Relaxed structures from a DFT study of interstitial He at the coherent twin boundary on (111) in GaAs (F-43m); a rotation twin

They can include metastable forms, forms that only their symmetry keeps from distorting, and reference structures, such as a clean host or a free molecule. Many lattices were held, and may come from another functional. Learned potentials proposed many of the starting structures, and made any amorphous part.

A periodic cell with the fault and a point defect at one site (120 As, 120 Ga and 1 He atoms), relaxed in r2SCAN:
241
Lattice="12.0318 -6.9465 0 0 13.8931 0 0 0 32.7749" pbc="T T T"
He 2.005 1.16 1.622
As 10.024 -3.472 2.442
As 8.031 -0.001 2.44
As 12.029 0.01 2.441
As 6.018 3.475 2.443
As 10.02 3.468 2.441
As 8.012 6.945 2.441
As 4.013 6.958 2.44
As 2.005 10.419 2.442
As 6.023 10.414 2.441
As 4.054 -0.023 2.46
As 2.005 3.525 2.458
As 11.988 6.923 2.458
Ga 12.027 -4.626 3.265
Ga 6.047 -1.173 3.272
Ga 10.032 -1.157 3.262
Ga 4.015 2.321 3.265
Ga 8.019 2.312 3.261
Ga 12.029 2.322 3.261
Ga 2.006 5.825 3.272
Ga 6.01 5.791 3.262
Ga 9.997 5.773 3.273
Ga 4.014 9.269 3.261
Ga 8.024 9.258 3.262
Ga 2.005 12.731 3.264
As 8.022 -4.629 5.717
As 12.03 -4.627 5.718
As 2.005 -1.158 5.718
As 6.022 -1.158 5.723
As 10.028 -1.155 5.716
As 4.012 2.319 5.718
As 8.021 2.317 5.716
As 2.005 5.798 5.722
As 6.014 5.792 5.716
As 10.02 5.788 5.723
As 0 9.266 5.716
As 4.011 9.266 5.716
Ga 10.026 -5.787 6.541
Ga 4.013 -2.313 6.541
Ga 8.026 -2.315 6.545
Ga 2.005 1.16 6.538
Ga 6.017 1.16 6.541
Ga 10.027 1.161 6.539
Ga 0.001 4.635 6.541
Ga 4.01 4.635 6.54
Ga 8.016 4.631 6.544
Ga 12.03 4.634 6.541
Ga 2.006 8.112 6.544
Ga 6.016 8.107 6.54
As 10.025 -5.788 9.009
As 4.01 -2.313 9.009
As 8.023 -2.315 9.012
As 2.004 1.159 9.007
As 6.015 1.159 9.009
As 10.026 1.159 9.008
As 0 4.634 9.009
As 4.009 4.633 9.009
As 8.018 4.631 9.011
As 12.03 4.633 9.009
As 2.005 8.109 9.011
As 6.015 8.106 9.009
Ga 8.02 -4.631 9.83
Ga 12.03 -4.629 9.827
Ga 2.004 -1.156 9.828
Ga 6.016 -1.156 9.828
Ga 10.027 -1.156 9.83
Ga 4.009 2.317 9.827
Ga 8.02 2.315 9.829
Ga 12.03 2.318 9.829
Ga 2.004 5.792 9.829
Ga 6.013 5.791 9.829
Ga 10.024 5.79 9.828
Ga 4.01 9.265 9.83
As 8.02 -4.631 12.283
As 2.004 -1.157 12.281
As 6.015 -1.157 12.282
As 10.026 -1.157 12.283
As -0.001 2.317 12.281
As 4.01 2.316 12.281
As 8.021 2.316 12.282
As 2.005 5.79 12.282
As 6.015 5.789 12.283
As 10.026 5.789 12.282
As -0.001 9.263 12.282
As 4.011 9.263 12.283
Ga 12.031 -6.945 13.097
Ga 6.015 -3.472 13.099
Ga 10.025 -3.473 13.099
Ga 4.01 0.001 13.099
Ga 8.02 0 13.1
Ga 2.004 3.474 13.099
Ga 6.015 3.474 13.097
Ga 10.025 3.474 13.099
Ga -0.001 6.948 13.098
Ga 4.009 6.947 13.1
Ga 8.02 6.947 13.1
Ga 2.004 10.421 13.099
As 6.016 -3.472 15.554
As 10.026 -3.472 15.555
As -0.001 0.002 15.552
As 4.01 0.001 15.554
As 8.021 0.001 15.555
As 2.005 3.475 15.554
As 6.015 3.474 15.553
As 10.026 3.475 15.554
As 0 6.948 15.553
As 4.01 6.948 15.555
As 8.021 6.948 15.555
As 2.005 10.422 15.554
Ga 10.026 -5.788 16.372
Ga 4.01 -2.314 16.372
Ga 8.02 -2.315 16.373
Ga 2.004 1.159 16.371
Ga 6.015 1.159 16.372
Ga 10.026 1.159 16.372
Ga -0.001 4.633 16.372
Ga 4.01 4.632 16.372
Ga 8.019 4.632 16.372
Ga 2.004 8.106 16.372
Ga 6.015 8.106 16.371
Ga -0.001 11.579 16.371
As 10.027 -5.789 18.827
As 4.011 -2.316 18.827
As 8.022 -2.315 18.828
As 2.005 1.157 18.827
As 6.016 1.157 18.827
As 10.027 1.158 18.826
As 0.001 4.631 18.827
As 4.011 4.631 18.827
As 8.021 4.631 18.827
As 2.006 8.105 18.827
As 6.016 8.104 18.826
As 0 11.578 18.827
Ga 8.021 -4.631 19.644
Ga 2.005 -1.159 19.644
Ga 6.016 -1.159 19.645
Ga 10.027 -1.157 19.644
Ga 0 2.315 19.644
Ga 4.01 2.315 19.644
Ga 8.021 2.315 19.644
Ga 2.005 5.789 19.644
Ga 6.015 5.788 19.644
Ga 10.026 5.788 19.644
Ga 0 9.262 19.645
Ga 4.011 9.262 19.645
As 8.022 -4.632 22.098
As 2.006 -1.159 22.098
As 6.016 -1.159 22.099
As 10.027 -1.157 22.098
As 0 2.315 22.098
As 4.011 2.314 22.098
As 8.022 2.314 22.097
As 2.006 5.788 22.098
As 6.017 5.788 22.097
As 10.027 5.788 22.098
As 0 9.261 22.098
As 4.012 9.261 22.098
Ga 6.016 -3.475 22.923
Ga 10.026 -3.474 22.919
Ga 4.011 -0.002 22.921
Ga 8.021 -0.001 22.922
Ga 2.006 3.472 22.921
Ga 6.017 3.472 22.919
Ga 10.027 3.472 22.922
Ga 0 6.945 22.923
Ga 4.011 6.945 22.921
Ga 8.022 6.945 22.921
Ga 2.005 10.418 22.92
Ga 0 13.892 22.921
As 6.017 -3.474 25.392
As 10.025 -3.472 25.387
As 0.001 -0.001 25.388
As 4.012 -0.001 25.39
As 8.022 0 25.391
As 2.006 3.472 25.39
As 6.019 3.474 25.387
As 10.028 3.472 25.391
As 0.002 6.945 25.392
As 4.012 6.945 25.39
As 8.023 6.946 25.39
As 2.007 10.416 25.388
Ga 8.023 -4.632 26.21
Ga 12.03 -4.63 26.204
Ga 6.018 -1.159 26.211
Ga 10.028 -1.158 26.211
Ga 4.015 2.316 26.205
Ga 8.023 2.316 26.211
Ga 2.007 5.788 26.211
Ga 6.018 5.788 26.21
Ga 10.029 5.788 26.211
Ga 0.001 9.26 26.21
Ga 4.012 9.26 26.211
Ga 2.007 12.731 26.205
As 8.022 -4.631 28.665
As 12.028 -4.629 28.656
As 6.018 -1.159 28.666
As 10.027 -1.158 28.665
As 4.018 2.318 28.657
As 8.022 2.315 28.665
As 2.007 5.789 28.666
As 6.018 5.788 28.664
As 10.028 5.788 28.665
As 0.002 9.26 28.664
As 4.013 9.26 28.664
As 2.007 12.729 28.656
Ga 2.007 1.157 29.447
Ga 10.027 -5.789 29.482
Ga 4.013 -2.317 29.482
Ga 8.024 -2.316 29.484
Ga 6.019 1.157 29.483
Ga 10.028 1.158 29.484
Ga 0.001 4.631 29.482
Ga 4.013 4.632 29.482
Ga 8.023 4.631 29.484
Ga 2.008 8.104 29.484
Ga 6.018 8.103 29.483
Ga 0.001 11.575 29.482
As 10.024 -5.787 31.938
As 4.014 -2.318 31.938
As 8.024 -2.316 31.941
As 2.007 1.158 31.887
As 6.021 1.158 31.94
As 10.029 1.159 31.94
As 0 4.635 31.939
As 4.014 4.634 31.939
As 8.021 4.631 31.941
As 2.007 8.106 31.941
As 6.017 8.105 31.94
As 0 11.575 31.938
Ga 6.019 -3.473 32.759
Ga 10.03 -3.473 32.76
Ga 4.018 -0.002 32.756
Ga 8.025 0 32.758
Ga 2.007 3.481 32.754
Ga 6.017 3.473 32.761
Ga 10.026 3.474 32.759
Ga 0.002 6.949 32.759
Ga 4.012 6.949 32.759
Ga 8.021 6.946 32.759
Ga 12.027 6.944 32.754
Ga 2.007 10.422 32.76

A periodic cell with the fault and a point defect at one site (120 As, 120 Ga and 1 He atoms), relaxed in r2SCAN:
241
Lattice="12.0318 -6.9465 0 0 13.8931 0 0 0 32.7749" pbc="T T T"
Ga 2.006 3.474 0.036
As 6.017 -3.472 2.444
As 10.025 -3.472 2.444
As -0.001 0 2.445
As 4.013 -0.001 2.444
As 8.023 0.001 2.442
As 6.019 3.474 2.445
As 10.028 3.475 2.444
As 0 6.949 2.445
As 4.013 6.949 2.444
As 8.022 6.947 2.441
As 2.006 10.422 2.442
As 2.006 3.475 2.476
Ga 8.021 -4.631 3.262
Ga 12.025 -4.633 3.268
Ga 2.006 -1.156 3.261
Ga 6.019 -1.157 3.262
Ga 10.028 -1.156 3.261
Ga 4.019 2.312 3.269
Ga 8.024 2.316 3.262
Ga 2.007 5.799 3.269
Ga 6.017 5.79 3.261
Ga 10.026 5.79 3.262
Ga 0.002 9.265 3.262
Ga 4.011 9.265 3.262
As 8.021 -4.629 5.716
As 12.029 -4.63 5.72
As 2.005 -1.156 5.715
As 6.017 -1.155 5.716
As 10.026 -1.155 5.716
As 4.013 2.316 5.721
As 8.022 2.318 5.716
As 2.005 5.794 5.721
As 6.016 5.792 5.715
As 10.025 5.791 5.716
As 0 9.266 5.716
As 4.011 9.266 5.716
Ga 10.024 -5.787 6.541
Ga 4.011 -2.312 6.539
Ga 8.022 -2.313 6.539
Ga 2.005 1.16 6.54
Ga 6.019 1.16 6.542
Ga 10.027 1.161 6.539
Ga 0 4.634 6.54
Ga 4.012 4.634 6.539
Ga 8.021 4.633 6.539
Ga 2.006 8.11 6.541
Ga 6.016 8.107 6.539
Ga 0 11.581 6.54
As 10.025 -5.787 9.009
As 4.01 -2.313 9.007
As 8.02 -2.314 9.008
As 2.005 1.16 9.007
As 6.017 1.16 9.009
As 10.026 1.16 9.008
As 0 4.633 9.008
As 4.01 4.633 9.008
As 8.02 4.633 9.008
As 2.005 8.108 9.009
As 6.015 8.107 9.008
As -0.001 11.58 9.008
Ga 8.02 -4.629 9.828
Ga 2.004 -1.156 9.828
Ga 6.015 -1.156 9.828
Ga 10.025 -1.156 9.827
Ga -0.001 2.317 9.827
Ga 4.01 2.317 9.827
Ga 8.021 2.318 9.828
Ga 2.005 5.791 9.827
Ga 6.015 5.791 9.827
Ga 10.025 5.79 9.828
Ga -0.001 9.265 9.828
Ga 4.01 9.265 9.828
As 8.021 -4.63 12.281
As 2.006 -1.156 12.281
As 6.016 -1.157 12.281
As 10.026 -1.157 12.28
As 0 2.317 12.28
As 4.011 2.316 12.28
As 8.021 2.317 12.281
As 2.005 5.79 12.28
As 6.016 5.79 12.28
As 10.027 5.79 12.281
As 0 9.263 12.281
As 4.011 9.263 12.281
Ga 6.015 -3.473 13.097
Ga 10.027 -3.473 13.098
Ga 0 0.001 13.096
Ga 4.011 0.001 13.098
Ga 8.021 0.001 13.098
Ga 2.005 3.474 13.098
Ga 6.015 3.474 13.096
Ga 10.027 3.474 13.098
Ga 0 6.947 13.096
Ga 4.01 6.947 13.098
Ga 8.021 6.947 13.098
Ga 2.005 10.421 13.098
As 6.016 -3.473 15.552
As 10.026 -3.473 15.553
As 0 0 15.551
As 4.01 0 15.553
As 8.021 0 15.553
As 2.005 3.473 15.553
As 6.016 3.473 15.551
As 10.027 3.473 15.553
As 0 6.946 15.551
As 4.01 6.946 15.553
As 8.021 6.946 15.553
As 2.005 10.42 15.553
Ga 10.027 -5.789 16.371
Ga 4.011 -2.316 16.37
Ga 8.02 -2.316 16.37
Ga 2.004 1.157 16.371
Ga 6.016 1.158 16.371
Ga 10.027 1.157 16.37
Ga 0 4.631 16.371
Ga 4.011 4.63 16.371
Ga 8.02 4.63 16.37
Ga 2.004 8.103 16.371
Ga 6.016 8.104 16.37
Ga 0 11.578 16.37
As 10.027 -5.789 18.826
As 4.01 -2.316 18.825
As 8.021 -2.316 18.825
As 2.005 1.157 18.826
As 6.016 1.157 18.826
As 10.026 1.157 18.825
As 0 4.63 18.826
As 4.011 4.63 18.826
As 8.021 4.63 18.825
As 2.005 8.103 18.826
As 6.016 8.104 18.825
As 0 11.577 18.825
Ga 8.021 -4.632 19.642
Ga 2.005 -1.159 19.644
Ga 6.015 -1.159 19.643
Ga 10.026 -1.159 19.643
Ga 0 2.315 19.644
Ga 4.011 2.315 19.644
Ga 8.021 2.315 19.642
Ga 2.005 5.788 19.644
Ga 6.016 5.788 19.644
Ga 10.026 5.788 19.642
Ga -0.001 9.261 19.642
Ga 4.011 9.261 19.643
As 8.021 -4.631 22.096
As 6.016 -1.159 22.097
As 10.025 -1.158 22.097
As 0 2.315 22.098
As 4.011 2.314 22.098
As 8.021 2.316 22.096
As 2.005 5.788 22.098
As 6.016 5.789 22.097
As 10.026 5.788 22.096
As 0 9.261 22.096
As 4.011 9.261 22.097
As 2.006 12.733 22.098
Ga 6.016 -3.475 22.922
Ga 10.026 -3.474 22.92
Ga 4.011 -0.002 22.921
Ga 8.019 0 22.919
Ga 2.005 3.472 22.923
Ga 6.016 3.473 22.92
Ga 10.026 3.473 22.92
Ga -0.001 6.946 22.92
Ga 4.011 6.946 22.921
Ga 8.022 6.947 22.919
Ga 2.005 10.417 22.92
Ga 0 13.891 22.92
As 6.016 -3.474 25.391
As 10.026 -3.474 25.389
As 4.011 -0.002 25.389
As 8.017 0.001 25.387
As 2.006 3.472 25.392
As 6.017 3.473 25.388
As 10.027 3.472 25.389
As -0.001 6.945 25.388
As 4.011 6.945 25.39
As 8.025 6.948 25.388
As 2.005 10.414 25.388
As 0.001 13.891 25.388
Ga 8.022 -4.63 26.212
Ga 12.03 -4.634 26.211
Ga 6.015 -1.16 26.212
Ga 10.023 -1.156 26.202
Ga 4.014 2.314 26.212
Ga 8.021 2.316 26.211
Ga 2.005 5.79 26.211
Ga 6.02 5.79 26.202
Ga 10.029 5.787 26.211
Ga -0.001 9.26 26.211
Ga 4.013 9.26 26.212
Ga 2.006 12.73 26.202
As 8.024 -4.629 28.666
As 12.027 -4.635 28.662
As 6.012 -1.159 28.667
As 10.001 -1.144 28.656
As 4.017 2.311 28.662
As 8.019 2.318 28.666
As 2.006 5.794 28.661
As 6.042 5.802 28.656
As 10.031 5.788 28.665
As -0.001 9.257 28.666
As 4.014 9.258 28.666
As 2.005 12.705 28.656
Ga 10.028 -5.789 29.484
Ga 8.013 -2.316 29.488
Ga 11.994 -2.294 29.47
Ga 2.006 1.113 29.471
Ga 6.016 1.157 29.484
Ga 10.023 1.165 29.487
Ga 8.032 4.63 29.487
Ga 12.028 4.621 29.487
Ga 4.05 4.652 29.471
Ga 2.007 8.103 29.484
Ga 6.021 8.111 29.488
Ga 4.015 11.569 29.488
He 2.007 3.471 30.305
As 10.03 -5.787 31.942
As 8.019 -2.314 31.944
As 12.026 -2.311 31.948
As 2.005 1.15 31.949
As 6.013 1.16 31.942
As 10.025 1.159 31.943
As 4.018 4.635 31.948
As 8.024 4.632 31.943
As 2.006 8.1 31.942
As 6.019 8.106 31.943
As 0.001 11.575 31.943
As 4.011 11.575 31.944
Ga 6.016 -3.473 32.763
Ga 10.026 -3.47 32.763
Ga 4.009 -0.002 32.763
Ga 8.019 0.003 32.76
Ga 12.029 0.001 32.764
Ga 6.018 3.476 32.764
Ga 10.028 3.474 32.762
Ga 4.016 6.946 32.763
Ga 8.026 6.949 32.759
Ga 2.006 10.416 32.76
Ga 0.002 13.891 32.764
